Relaxed structures from a DFT study of an O vacancy in amorphous Ga-Zn oxide (Ga:Zn = 1:5)

They can include metastable forms and reference structures, such as a clean host or a free molecule. Learned potentials proposed many of the starting structures, and made any amorphous part.

A periodic cell (Ga12O77Zn60, charge +2), relaxed in r2SCAN:
149
Lattice="12.4633 0 0 0 12.4633 0 0 0 12.4633" pbc="T T T"
O 2.224 4.43 0.15
O 7.331 3.176 0.172
Zn 9.101 6.498 0.365
O 7.249 7.052 0.425
O 0.765 8.767 0.545
O 6.483 12.39 0.637
Zn 9.958 9.899 0.81
O 3.002 11.894 0.808
O 3.414 7.002 0.947
O 5.239 9.559 0.891
Zn 0.436 4.963 0.958
Zn 7.228 8.968 1.028
Zn 11.931 7.456 1.103
O 4.612 2.546 1.16
Zn 2.716 2.838 1.23
O 10.051 7.904 1.247
Zn 7.471 1.491 1.304
O 11.915 3.365 1.276
Zn 4.863 11.596 1.398
Zn 9.982 3.714 1.526
Zn 10.367 0.39 1.573
Zn 6.193 5.871 1.579
Ga 4.358 8.288 1.896
Zn 1.607 9.474 2.019
Zn 1.727 0.185 2.08
O 9.309 1.932 2.08
O 12.213 0.492 2.171
O 0.446 6.338 2.429
O 10.29 10.99 2.393
Zn 2.375 6.454 2.535
O 1.985 2.009 2.81
Zn 0.025 2.323 2.84
O 7.868 9.279 2.818
Zn 5.405 3.001 2.921
O 10.085 5.136 2.858
O 5.617 7.403 2.892
O 6.251 4.715 3.048
O 2.923 8.464 3.034
O 1.417 10.962 3.13
O 6.888 1.624 3.154
Zn 9.768 7.05 3.187
O 4.696 11.401 3.342
Zn 12.007 11.43 3.396
O 3.205 5.141 3.637
Zn 9.457 9.812 3.751
Ga 7.021 8.068 3.912
Zn 5.559 0.559 3.992
Zn 8.625 1.928 3.977
O 11.051 8.364 4.016
O 8.185 6.737 4.27
Zn 12.303 6.832 4.304
Zn 2.92 11.184 4.295
O 11.478 2.755 4.379
Zn 4.929 5.514 4.378
Ga 10.514 4.338 4.47
Zn 2.724 2.075 4.602
O 4.635 2.233 4.575
Zn 7.545 4.943 4.591
Zn 3.263 7.991 4.955
Zn 5.489 10.472 4.986
O 8.878 3.621 5.056
Zn 2.022 5.048 5.134
O 1.595 6.943 5.266
O 11.938 11.362 5.372
O 2.539 0.254 5.494
O 11.44 5.519 5.533
O 6.735 9.074 5.469
O 3.662 9.82 5.487
O 8.949 0.872 5.692
O 4.773 6.994 5.73
Zn 11.36 9.321 5.725
O 9.526 10.148 5.73
Zn 10.209 12.022 5.7
O 1.723 3.34 5.803
O 6.02 4.447 5.791
O 5.813 12.231 5.778
Zn 12.282 2.656 6.093
Zn 5.572 2.655 6.314
Zn 0.87 12.252 6.456
Zn 4.13 0.233 6.675
Ga 6.006 7.948 6.748
Zn 7.407 0.184 6.792
Zn 9.021 2.652 6.828
Zn 1.166 7.22 7.125
Zn 5.545 5.408 7.316
O 12.034 8.447 7.259
Zn 8.569 9.697 7.32
Zn 3.274 9.843 7.348
O 10.811 3.219 7.395
O 0.574 1.464 7.499
O 4.135 2.007 7.539
O 7.217 2.061 7.49
Zn 2.236 2.498 7.506
Zn 11.426 5.107 7.491
O 7.06 6.683 7.572
O 1.487 11.003 7.823
O 7.387 11.061 7.94
O 0.846 5.562 8.073
O 5.237 8.902 8.132
O 2.416 8.32 8.205
O 4.208 11.416 8.16
O 4.067 5.715 8.382
Zn 0.766 9.447 8.566
Ga 5.785 10.618 8.691
Zn 11.696 2.169 8.849
Zn 8.473 6.446 8.824
Zn 10.973 7.829 8.797
Ga 2.424 5.159 8.912
O 9.16 8.667 8.908
O 10.413 5.957 9.03
Zn 3.983 7.553 9.089
Zn 2.445 11.937 9.105
O 2.45 3.366 9.341
O 10.742 0.546 9.379
Zn 7.066 1.988 9.421
Zn 4.084 2.148 9.501
O 8.846 2.802 10.046
O 12.409 8.521 10.028
O 3.228 0.62 10.305
O 7.673 5.496 10.336
O 7.836 0.316 10.448
O 5.601 2.712 10.448
O 12.046 3.263 10.517
O 2.425 6.152 10.52
Zn 9.271 9.649 10.515
O 5.805 10.679 10.546
Ga 9.464 1.142 10.562
Zn 11.077 4.982 10.719
Zn 11.611 12.041 10.786
Zn 0.814 7.063 10.857
O 4.758 7.499 10.862
O 1.003 11.496 10.949
Zn 1.52 3.336 11.031
Zn 6.28 6.413 11.174
Ga 8.265 4.025 11.272
Zn 5.104 9.202 11.463
Zn 0.21 9.786 11.543
O 10.763 10.36 11.521
Ga 7.071 11.579 11.59
Ga 2.268 0.176 11.779
Ga 3.453 5.819 12.04
O 12.099 6.115 12.003
O 10.539 0.837 12.079
O 8.146 10.064 12.092
Zn 11.964 2.151 12.247
Ga 5.528 3.227 12.206
O 9.668 4.765 12.249
O 1.475 1.772 12.295
O 5.164 5.086 12.278

A periodic cell (Ga12O77Zn60, charge +2), relaxed in HSE06:
149
Lattice="12.4633 0 0 0 12.4633 0 0 0 12.4633" pbc="T T T"
O 7.324 3.184 0.163
O 2.213 4.417 0.154
Zn 9.101 6.501 0.369
O 7.25 7.04 0.424
O 0.771 8.761 0.54
O 6.475 12.391 0.628
Zn 9.951 9.891 0.838
O 2.992 11.902 0.797
O 3.414 6.988 0.94
O 5.224 9.555 0.88
Zn 0.426 4.957 0.96
Zn 7.212 8.959 1.028
Zn 11.939 7.449 1.102
O 4.616 2.558 1.15
Zn 2.717 2.816 1.218
Zn 7.46 1.494 1.301
O 11.904 3.361 1.275
O 10.061 7.896 1.25
Zn 4.853 11.599 1.392
Zn 9.976 3.714 1.528
Zn 10.371 0.391 1.575
Zn 6.181 5.868 1.583
Ga 4.356 8.276 1.876
Zn 1.617 9.466 2.014
Zn 1.716 0.182 2.074
O 9.3 1.925 2.074
O 12.209 0.489 2.177
O 0.451 6.332 2.429
O 10.285 10.994 2.413
Zn 2.379 6.451 2.541
O 1.983 2.003 2.806
Zn 0.024 2.318 2.836
O 7.894 9.253 2.807
Zn 5.411 2.999 2.916
O 10.078 5.134 2.861
O 5.631 7.417 2.857
O 2.932 8.455 3.018
O 6.883 1.621 3.15
O 6.242 4.719 3.06
O 1.414 10.956 3.118
Zn 9.759 7.048 3.199
O 4.689 11.416 3.335
Zn 12.011 11.429 3.401
O 3.201 5.148 3.656
Zn 9.455 9.812 3.771
Ga 7.019 8.062 3.896
Zn 5.554 0.566 4
Zn 8.62 1.923 3.971
O 11.043 8.359 4.034
O 8.174 6.735 4.276
Zn 12.303 6.832 4.305
Zn 2.914 11.184 4.289
O 11.484 2.762 4.376
Zn 4.923 5.485 4.405
Ga 10.514 4.333 4.466
Zn 2.725 2.072 4.598
O 4.635 2.239 4.575
Zn 7.541 4.939 4.598
Zn 3.268 7.987 4.945
O 8.879 3.618 5.045
Zn 5.473 10.48 4.974
Zn 2.014 5.053 5.145
O 1.593 6.95 5.265
O 6.716 9.078 5.429
O 11.937 11.367 5.377
O 2.538 0.25 5.49
O 11.44 5.511 5.525
O 3.652 9.817 5.477
O 8.95 0.869 5.687
O 4.787 6.999 5.715
Zn 11.363 9.327 5.734
Zn 10.205 12.013 5.721
O 1.727 3.338 5.8
O 6.021 4.447 5.816
O 9.53 10.148 5.757
O 5.81 12.231 5.776
Zn 12.286 2.672 6.092
Zn 5.563 2.657 6.322
Zn 0.877 12.249 6.466
Zn 4.127 0.232 6.671
Ga 6.014 7.962 6.721
Zn 7.403 0.188 6.786
Zn 9.02 2.648 6.811
Zn 1.169 7.222 7.126
Zn 5.577 5.434 7.335
O 12.036 8.446 7.268
Zn 3.276 9.847 7.339
O 10.81 3.222 7.392
Zn 8.601 9.714 7.37
O 0.571 1.466 7.494
O 4.124 2 7.539
O 7.219 2.057 7.494
Zn 2.23 2.509 7.507
Zn 11.425 5.111 7.489
O 7.073 6.717 7.566
O 1.494 11.002 7.83
O 7.388 11.065 7.938
O 0.865 5.551 8.051
O 5.246 8.913 8.103
O 2.425 8.322 8.198
O 4.213 11.413 8.158
O 4.062 5.721 8.363
Zn 0.779 9.436 8.56
Ga 5.789 10.617 8.682
Zn 11.685 2.158 8.838
Zn 8.476 6.455 8.833
Zn 10.991 7.832 8.819
Ga 2.431 5.171 8.916
O 9.181 8.673 8.941
O 10.421 5.963 9.029
Zn 4.004 7.556 9.068
Zn 2.464 11.924 9.11
O 2.457 3.38 9.341
O 10.736 0.54 9.386
Zn 7.074 1.985 9.427
Zn 4.078 2.147 9.499
O 12.43 8.526 10.038
O 8.844 2.798 10.063
O 3.225 0.62 10.309
O 7.66 5.493 10.328
O 5.598 2.707 10.444
O 7.846 0.312 10.459
O 12.045 3.259 10.512
O 2.427 6.142 10.531
Zn 9.271 9.654 10.549
O 5.814 10.683 10.532
Ga 9.466 1.141 10.567
Zn 11.079 4.979 10.721
O 4.776 7.524 10.835
Zn 11.599 12.034 10.799
Zn 0.837 7.084 10.897
Zn 1.514 3.333 11.021
O 0.997 11.499 10.951
Zn 6.271 6.414 11.183
Ga 8.26 4.033 11.268
Zn 5.087 9.221 11.453
Zn 0.208 9.793 11.55
O 10.764 10.358 11.55
Ga 7.065 11.58 11.589
Ga 2.26 0.177 11.771
O 12.103 6.111 12.002
O 10.541 0.839 12.078
Ga 3.438 5.791 12.05
O 8.134 10.068 12.103
Zn 11.962 2.158 12.242
Ga 5.528 3.229 12.195
O 9.659 4.769 12.243
O 1.471 1.769 12.285
O 5.152 5.082 12.269

A periodic cell (Ga12O77Zn60, charge +2), relaxed in r2SCAN:
149
Lattice="12.4633 0 0 0 12.4633 0 0 0 12.4633" pbc="T T T"
O 7.255 3.251 0.068
O 2.183 4.417 0.07
O 6.331 0.02 0.54
O 7.358 6.977 0.626
O 2.965 11.758 0.825
Zn 0.443 4.947 0.892
O 0.246 9.221 0.858
O 5.231 9.51 0.912
O 3.395 6.827 0.979
Zn 11.981 7.406 0.956
O 10.074 7.952 1.138
Zn 7.323 9.064 1.094
Zn 10.734 9.894 1.077
O 4.64 2.781 1.244
Zn 2.719 2.903 1.24
O 11.864 3.391 1.17
Zn 7.387 1.512 1.261
Zn 9.937 3.76 1.398
Zn 4.866 11.515 1.434
Zn 10.281 0.441 1.561
Ga 4.322 8.193 1.82
O 12.217 0.652 1.918
Zn 1.726 0.248 2.01
O 9.204 1.986 2.006
Zn 1.529 9.62 2.149
Zn 6.987 6.052 2.296
O 0.384 6.332 2.36
O 10.436 11.12 2.545
Zn 2.298 6.374 2.59
O 1.977 2.044 2.81
Zn 0.012 2.44 2.78
O 9.915 5.111 2.788
Zn 9.715 7.034 2.886
O 2.85 8.482 2.909
O 7.836 9.476 2.901
Zn 5.477 3.154 3.012
O 5.549 7.478 3.002
O 6.849 1.707 3.134
O 1.333 11.149 3.247
O 4.717 11.458 3.383
Zn 12.022 11.903 3.507
O 6.285 4.806 3.583
O 3.02 5.016 3.736
Zn 9.57 9.824 3.737
Zn 5.58 0.612 4.008
Zn 8.606 2.056 3.959
O 8.044 6.811 3.951
Ga 6.955 8.289 3.956
O 10.772 8.161 4.119
O 11.214 2.782 4.154
Zn 4.718 5.755 4.201
Zn 12.241 6.832 4.219
Zn 2.941 11.275 4.275
Ga 10.392 4.405 4.426
Zn 2.772 2.084 4.597
O 4.697 2.406 4.699
Zn 3.092 8.078 4.868
O 1.495 6.977 5.11
O 8.765 3.776 5.186
Zn 7.582 5.335 5.226
Zn 5.398 10.492 5.185
O 11.925 0.192 5.327
Zn 1.886 4.96 5.343
O 2.637 0.282 5.537
O 11.414 5.492 5.5
O 3.564 9.839 5.459
O 6.602 8.962 5.641
O 8.898 0.931 5.659
O 1.478 3.057 5.734
O 4.462 6.938 5.681
O 9.637 10.205 5.67
Zn 10.183 12.009 5.743
Zn 12.092 2.251 5.787
O 5.821 12.303 5.789
Zn 10.554 8.321 6.061
Zn 5.588 2.404 6.392
Zn 0.966 12.285 6.464
Ga 5.823 7.482 6.742
Zn 4.112 0.119 6.823
Zn 7.461 0.136 6.784
Zn 9.107 2.623 6.803
Zn 8.243 9.546 6.926
O 7.079 6.151 6.958
Zn 1.213 7.199 7.016
O 11 3.011 7.294
O 11.982 8.119 7.318
Zn 3.052 9.847 7.328
O 7.193 2.103 7.449
Zn 11.757 4.919 7.389
O 1.419 5.269 7.41
Zn 2.182 2.51 7.475
O 4.105 1.938 7.569
O 9.207 7.997 7.587
O 1.348 10.869 7.736
O 7.412 10.98 7.867
O 0.894 1.156 8.016
O 4.309 11.11 8.002
O 2.454 8.223 8.172
O 5.661 8.487 8.308
O 4.376 5.648 8.468
Zn 0.584 9.315 8.454
Zn 8.057 6.743 8.649
Ga 5.845 10.373 8.616
Ga 2.652 5.108 8.765
Zn 11.786 2.032 8.854
Zn 10.714 7.607 8.911
O 11.467 5.754 9.14
Zn 4.021 7.543 9.133
Zn 1.736 12.172 9.114
O 2.547 3.351 9.336
O 10.657 0.511 9.364
Zn 7.055 1.914 9.368
Zn 3.987 1.903 9.515
Zn 5.517 4.683 9.585
O 8.797 2.853 9.957
O 12.343 8.521 10.025
O 7.278 5.435 10.142
O 3.194 0.348 10.2
O 5.538 2.776 10.297
O 2.307 6.126 10.315
Zn 0.477 6.712 10.311
O 9.188 7.571 10.349
O 7.771 0.405 10.445
O 5.736 10.707 10.443
Ga 9.432 1.206 10.544
O 12.106 3.026 10.574
Zn 11.16 4.721 10.802
Zn 11.438 11.983 10.819
O 0.898 11.529 10.932
Zn 1.553 3.269 10.985
O 4.672 7.536 10.988
Zn 9.293 9.331 11.01
Ga 8.193 4.1 11.154
Zn 5.109 9.279 11.455
Zn 0.229 9.715 11.457
Ga 6.976 11.613 11.518
O 4.923 4.98 11.632
Zn 6.244 6.527 11.571
O 10.757 10.363 11.635
Ga 2.319 0.056 11.758
Ga 3.298 5.87 11.894
O 12.13 6.108 11.971
O 10.455 0.861 12.072
O 9.602 4.832 12.077
O 7.904 10.101 12.064
Ga 5.459 3.28 12.173
Zn 9.252 6.796 12.203
O 1.639 1.71 12.297
Zn 12.089 1.941 12.355

A periodic cell (Ga12O77Zn60, charge +2), relaxed in HSE06:
149
Lattice="12.4633 0 0 0 12.4633 0 0 0 12.4633" pbc="T T T"
O 7.248 3.253 0.065
O 2.179 4.41 0.075
O 6.329 0.014 0.54
O 7.348 6.979 0.622
O 2.959 11.764 0.812
Zn 0.437 4.943 0.89
O 0.255 9.21 0.852
O 5.215 9.507 0.908
O 3.395 6.825 0.968
Zn 11.984 7.399 0.952
O 10.079 7.94 1.136
Zn 7.312 9.068 1.091
Zn 10.744 9.877 1.075
O 4.646 2.791 1.24
Zn 2.727 2.889 1.233
O 11.861 3.388 1.172
Zn 7.377 1.514 1.268
Zn 9.938 3.757 1.41
Zn 4.857 11.515 1.433
Zn 10.288 0.438 1.561
Ga 4.322 8.183 1.812
O 12.216 0.647 1.927
Zn 1.72 0.248 2.003
O 9.201 1.974 2.009
Zn 1.534 9.616 2.145
Zn 6.976 6.061 2.3
O 0.386 6.328 2.356
O 10.447 11.109 2.54
Zn 2.298 6.379 2.589
O 1.982 2.039 2.806
Zn 0.015 2.433 2.774
O 9.92 5.107 2.799
Zn 9.72 7.032 2.891
O 2.855 8.473 2.899
O 7.841 9.474 2.897
Zn 5.48 3.155 3.021
O 5.553 7.489 2.992
O 6.846 1.709 3.138
O 1.344 11.145 3.238
O 4.719 11.467 3.382
Zn 12.033 11.889 3.506
O 6.281 4.811 3.59
O 3.02 5.028 3.741
Zn 9.572 9.828 3.737
O 8.038 6.816 3.939
Ga 6.957 8.293 3.946
Zn 5.577 0.617 4.019
Zn 8.602 2.053 3.96
O 10.775 8.158 4.123
O 11.229 2.784 4.158
Zn 4.716 5.751 4.21
Zn 12.246 6.833 4.221
Zn 2.945 11.273 4.277
Ga 10.404 4.398 4.427
Zn 2.769 2.077 4.597
O 4.697 2.403 4.704
Zn 3.103 8.079 4.862
O 1.503 6.982 5.107
O 8.776 3.78 5.184
Zn 7.596 5.343 5.218
Zn 5.396 10.499 5.184
O 11.93 0.181 5.327
Zn 1.884 4.961 5.344
O 2.636 0.276 5.539
O 11.429 5.481 5.495
O 3.566 9.84 5.459
O 6.61 8.971 5.625
O 8.896 0.93 5.668
O 1.486 3.055 5.74
O 4.485 6.952 5.675
O 9.646 10.217 5.668
Zn 12.097 2.253 5.79
Zn 10.19 12.021 5.76
O 5.82 12.307 5.795
Zn 10.567 8.349 6.066
Zn 5.573 2.402 6.407
Zn 0.968 12.28 6.468
Ga 5.846 7.497 6.727
Zn 4.109 0.115 6.825
Zn 7.453 0.145 6.793
Zn 9.101 2.626 6.796
Zn 8.255 9.561 6.925
O 7.092 6.166 6.953
Zn 1.225 7.193 7.01
O 10.999 3.011 7.295
O 11.996 8.119 7.311
Zn 3.055 9.853 7.329
Zn 11.758 4.918 7.39
O 1.423 5.268 7.417
O 7.186 2.105 7.46
Zn 2.177 2.503 7.481
O 4.097 1.929 7.576
O 9.218 8.014 7.592
O 1.352 10.868 7.741
O 7.415 10.982 7.871
O 0.883 1.154 8.016
O 4.323 11.103 7.997
O 2.464 8.222 8.166
O 5.674 8.491 8.293
Zn 0.602 9.3 8.446
O 4.368 5.636 8.473
Zn 8.064 6.758 8.647
Ga 5.853 10.373 8.617
Ga 2.648 5.107 8.773
Zn 11.771 2.023 8.853
Zn 10.725 7.612 8.908
O 11.463 5.758 9.139
Zn 4.038 7.535 9.117
Zn 1.715 12.174 9.12
O 2.543 3.352 9.338
O 10.643 0.505 9.369
Zn 7.057 1.92 9.383
Zn 3.979 1.903 9.521
Zn 5.516 4.686 9.594
O 8.794 2.849 9.977
O 12.354 8.523 10.023
O 3.183 0.347 10.198
O 7.274 5.43 10.152
O 5.529 2.776 10.304
O 2.3 6.114 10.323
Zn 0.472 6.713 10.315
O 9.182 7.579 10.346
O 5.736 10.709 10.438
O 7.77 0.405 10.454
Ga 9.428 1.202 10.551
O 12.101 3.027 10.572
Zn 11.154 4.724 10.8
Zn 11.42 11.972 10.823
O 0.886 11.534 10.932
Zn 1.545 3.267 10.984
O 4.677 7.55 10.975
Zn 9.275 9.342 11.002
Ga 8.187 4.102 11.161
Zn 5.085 9.294 11.453
Zn 0.226 9.717 11.456
Ga 6.966 11.615 11.518
O 4.914 4.983 11.633
Zn 6.233 6.532 11.568
O 10.753 10.351 11.634
Ga 2.311 0.055 11.751
Ga 3.287 5.857 11.896
O 12.13 6.1 11.969
O 10.458 0.856 12.068
O 9.595 4.831 12.076
O 7.89 10.104 12.059
Ga 5.458 3.289 12.172
Zn 9.241 6.794 12.199
O 1.635 1.704 12.293
Zn 12.084 1.951 12.35

A periodic cell (Ga12O77Zn60), relaxed in r2SCAN:
149
Lattice="12.4633 0 0 0 12.4633 0 0 0 12.4633" pbc="T T T"
O 7.301 3.251 0.142
O 2.182 4.357 0.064
O 7.283 7.043 0.548
O 6.441 -0.001 0.631
O 2.984 11.817 0.833
O 3.316 6.886 0.948
O 0.202 9.152 0.933
O 5.213 9.552 0.903
Zn 0.504 4.928 0.956
Zn 11.936 7.316 0.963
O 4.635 2.599 1.149
Zn 7.269 9.041 1.136
Zn 2.737 2.776 1.153
O 11.894 3.388 1.204
O 10.053 7.889 1.194
Zn 10.743 9.819 1.182
Zn 7.436 1.562 1.289
Zn 4.87 11.54 1.399
Zn 9.972 3.771 1.463
Zn 10.314 0.403 1.569
Ga 4.291 8.235 1.785
Zn 1.717 0.204 2.036
O 12.22 0.596 1.984
O 9.275 1.969 2.03
Zn 6.66 6.077 2.051
Zn 1.469 9.521 2.236
O 0.43 6.335 2.399
O 10.419 11.085 2.612
Zn 2.363 6.376 2.656
O 1.967 2.036 2.772
Zn 0.024 2.404 2.789
Zn 5.397 3.051 2.894
O 10.031 5.115 2.858
O 7.869 9.366 2.932
Zn 9.597 6.996 2.952
O 5.533 7.552 2.96
O 2.862 8.471 2.953
O 6.906 1.72 3.164
O 6.104 4.78 3.246
O 1.318 11.092 3.272
O 4.717 11.465 3.354
Zn 12.018 11.875 3.566
Zn 9.541 9.807 3.822
O 2.97 5.07 3.908
Zn 5.586 0.637 3.988
Zn 8.688 2.002 3.97
O 7.966 6.687 4.04
Ga 6.938 8.184 3.987
O 11.242 2.731 4.175
Zn 12.227 6.869 4.232
O 10.695 8.114 4.207
Zn 2.943 11.267 4.277
Ga 10.48 4.379 4.478
Zn 2.724 2.155 4.564
O 4.642 2.317 4.589
Zn 4.713 5.429 4.594
Zn 7.406 4.972 4.822
Zn 3.116 8.069 4.909
Zn 5.431 10.532 5.044
O 8.843 3.723 5.161
O 1.449 7.094 5.176
O 11.916 0.163 5.373
O 2.571 0.315 5.447
Zn 1.715 5.019 5.418
O 11.584 5.411 5.531
O 3.616 9.861 5.476
O 6.655 9.07 5.611
O 8.912 0.922 5.676
O 1.44 3.077 5.744
Zn 12.099 2.218 5.824
O 4.52 7.04 5.8
O 9.6 10.217 5.754
Zn 10.177 12.005 5.802
O 5.818 12.29 5.757
O 5.882 4.605 6.029
Zn 10.489 8.34 6.151
Zn 5.582 2.752 6.369
Zn 0.985 12.306 6.489
Zn 4.126 0.367 6.625
Zn 7.4 0.24 6.789
Zn 9.099 2.627 6.842
Ga 5.701 7.987 6.838
Zn 1.156 7.217 7.088
Zn 8.23 9.658 7.094
O 11.013 2.997 7.327
O 11.939 8.166 7.391
Zn 3.126 9.923 7.351
O 4.12 2.108 7.506
O 7.247 2.112 7.487
Zn 2.179 2.627 7.5
Zn 11.836 4.874 7.476
O 1.461 5.303 7.493
Zn 5.129 5.455 7.608
O 9.168 8.075 7.683
O 1.335 10.886 7.743
O 6.568 6.736 7.836
O 7.254 11.082 7.897
O 0.974 1.185 8.012
O 4.026 11.561 8.064
O 2.355 8.308 8.212
O 5.024 9.07 8.169
Zn 0.571 9.375 8.524
Ga 2.976 5.144 8.678
Ga 5.593 10.802 8.652
Zn 11.846 1.989 8.863
Zn 8.066 6.916 8.996
Zn 10.755 7.631 8.986
Zn 2.076 12.178 8.978
O 11.523 5.777 9.189
O 2.578 3.437 9.34
Zn 3.798 7.779 9.335
O 10.734 0.463 9.39
Zn 7.095 2.027 9.404
Zn 4.061 2.041 9.468
O 8.886 2.842 10.03
O 12.408 8.495 10.097
O 3.158 0.556 10.264
O 7.554 5.481 10.316
O 2.517 6.186 10.285
Zn 0.617 6.674 10.284
O 7.854 0.372 10.417
O 9.299 7.673 10.443
Ga 9.492 1.175 10.545
O 5.59 2.498 10.462
O 5.565 10.976 10.486
O 12.111 3.038 10.562
Zn 1.573 3.222 10.938
Zn 11.202 4.755 10.856
O 4.878 7.662 10.873
Zn 11.542 11.971 10.858
O 0.95 11.44 10.981
Zn 9.27 9.423 11.118
Ga 8.268 4.077 11.242
Zn 6.225 6.378 11.354
Zn 5.482 9.325 11.425
Zn 0.236 9.682 11.542
Ga 6.937 11.722 11.508
Ga 2.297 0.059 11.756
O 10.742 10.4 11.751
O 4.965 4.994 11.901
O 7.625 9.987 11.919
Ga 3.312 5.763 11.961
O 12.286 6.082 11.97
O 10.5 0.836 12.088
Ga 5.501 3.245 12.13
O 9.692 4.827 12.181
Zn 9.146 6.767 12.23
O 1.561 1.693 12.297
Zn 12.058 1.995 12.335

A periodic cell (Ga12O77Zn60), relaxed in HSE06:
149
Lattice="12.4633 0 0 0 12.4633 0 0 0 12.4633" pbc="T T T"
O 7.293 3.254 0.138
O 2.176 4.355 0.066
O 7.284 7.04 0.555
O 6.432 12.461 0.626
O 2.975 11.822 0.822
Zn 0.493 4.925 0.947
O 3.323 6.876 0.946
O 0.218 9.148 0.923
O 5.198 9.548 0.901
Zn 11.945 7.317 0.963
O 4.637 2.614 1.143
Zn 2.74 2.771 1.147
Zn 7.258 9.038 1.14
O 11.886 3.387 1.202
O 10.062 7.885 1.192
Zn 10.757 9.809 1.176
Zn 7.424 1.564 1.29
Zn 4.862 11.538 1.4
Zn 9.968 3.77 1.469
Zn 10.322 0.403 1.568
Ga 4.291 8.223 1.78
Zn 1.71 0.21 2.027
O 12.218 0.594 1.995
O 9.269 1.957 2.031
Zn 6.677 6.091 2.084
Zn 1.482 9.531 2.227
O 0.43 6.327 2.396
O 10.433 11.074 2.61
Zn 2.359 6.376 2.658
O 1.969 2.036 2.767
Zn 0.023 2.403 2.781
Zn 5.398 3.054 2.896
O 10.023 5.111 2.865
O 2.864 8.462 2.94
O 7.875 9.367 2.933
Zn 9.605 6.995 2.954
O 5.543 7.574 2.95
O 6.898 1.718 3.162
O 6.099 4.78 3.258
O 1.331 11.095 3.264
O 4.718 11.471 3.354
Zn 12.03 11.865 3.566
Zn 9.547 9.811 3.822
O 2.972 5.079 3.915
Zn 5.582 0.64 4
Zn 8.674 1.994 3.97
O 7.951 6.685 4.013
Ga 6.943 8.193 3.985
O 11.258 2.741 4.178
Zn 12.227 6.862 4.234
O 10.694 8.111 4.211
Zn 2.948 11.266 4.281
Ga 10.479 4.374 4.478
Zn 2.721 2.144 4.562
O 4.639 2.315 4.589
Zn 4.714 5.42 4.607
Zn 7.404 4.969 4.824
Zn 3.12 8.069 4.9
Zn 5.426 10.536 5.048
O 8.844 3.721 5.154
O 1.451 7.096 5.169
O 11.919 0.157 5.374
Zn 1.726 5.016 5.424
O 2.575 0.31 5.452
O 11.571 5.412 5.53
O 3.615 9.859 5.476
O 6.652 9.069 5.604
O 8.909 0.916 5.678
O 1.449 3.074 5.749
Zn 12.103 2.227 5.825
O 4.529 7.046 5.787
O 9.608 10.225 5.754
Zn 10.185 12.014 5.819
O 5.817 12.29 5.762
O 5.887 4.601 6.042
Zn 10.495 8.351 6.156
Zn 5.576 2.751 6.374
Zn 0.987 12.304 6.492
Zn 4.125 0.361 6.636
Zn 7.394 0.242 6.795
Zn 9.091 2.627 6.833
Ga 5.701 7.987 6.828
Zn 1.167 7.215 7.078
Zn 8.242 9.664 7.091
O 11.01 2.997 7.327
O 11.948 8.164 7.385
Zn 3.129 9.928 7.353
O 4.119 2.103 7.51
O 7.248 2.107 7.497
Zn 2.181 2.618 7.503
Zn 11.827 4.879 7.474
O 1.46 5.303 7.494
Zn 5.153 5.454 7.627
O 9.178 8.082 7.688
O 1.339 10.886 7.744
O 6.578 6.751 7.827
O 7.257 11.078 7.9
O 0.966 1.185 8.012
O 4.036 11.553 8.069
O 2.362 8.306 8.204
O 5.031 9.068 8.159
Zn 0.581 9.363 8.508
Ga 5.598 10.793 8.65
Ga 2.962 5.148 8.688
Zn 11.833 1.983 8.859
Zn 8.071 6.915 8.996
Zn 10.761 7.637 8.986
Zn 2.058 12.18 8.985
O 11.515 5.78 9.187
O 2.578 3.44 9.341
Zn 3.809 7.772 9.323
O 10.721 0.461 9.393
Zn 7.101 2.025 9.416
Zn 4.058 2.04 9.473
O 8.882 2.838 10.049
O 12.416 8.503 10.092
O 3.154 0.552 10.262
O 7.553 5.487 10.326
O 2.508 6.184 10.293
Zn 0.608 6.682 10.291
O 7.859 0.37 10.433
O 9.298 7.684 10.444
O 5.588 2.502 10.46
O 5.578 10.97 10.479
Ga 9.491 1.174 10.553
O 12.109 3.04 10.557
Zn 1.567 3.224 10.935
Zn 11.195 4.757 10.851
O 4.887 7.671 10.862
Zn 11.528 11.962 10.857
O 0.945 11.449 10.974
Zn 9.258 9.433 11.116
Ga 8.262 4.082 11.246
Zn 6.216 6.376 11.371
Zn 5.463 9.334 11.431
Zn 0.239 9.689 11.537
Ga 6.934 11.72 11.512
Ga 2.292 0.061 11.748
O 10.744 10.393 11.749
O 4.95 4.989 11.884
O 7.629 9.998 11.933
Ga 3.303 5.755 11.961
O 12.278 6.079 11.969
O 10.507 0.834 12.084
Ga 5.498 3.251 12.124
O 9.685 4.825 12.178
Zn 9.143 6.769 12.226
O 1.559 1.69 12.293
Zn 12.056 2.005 12.327
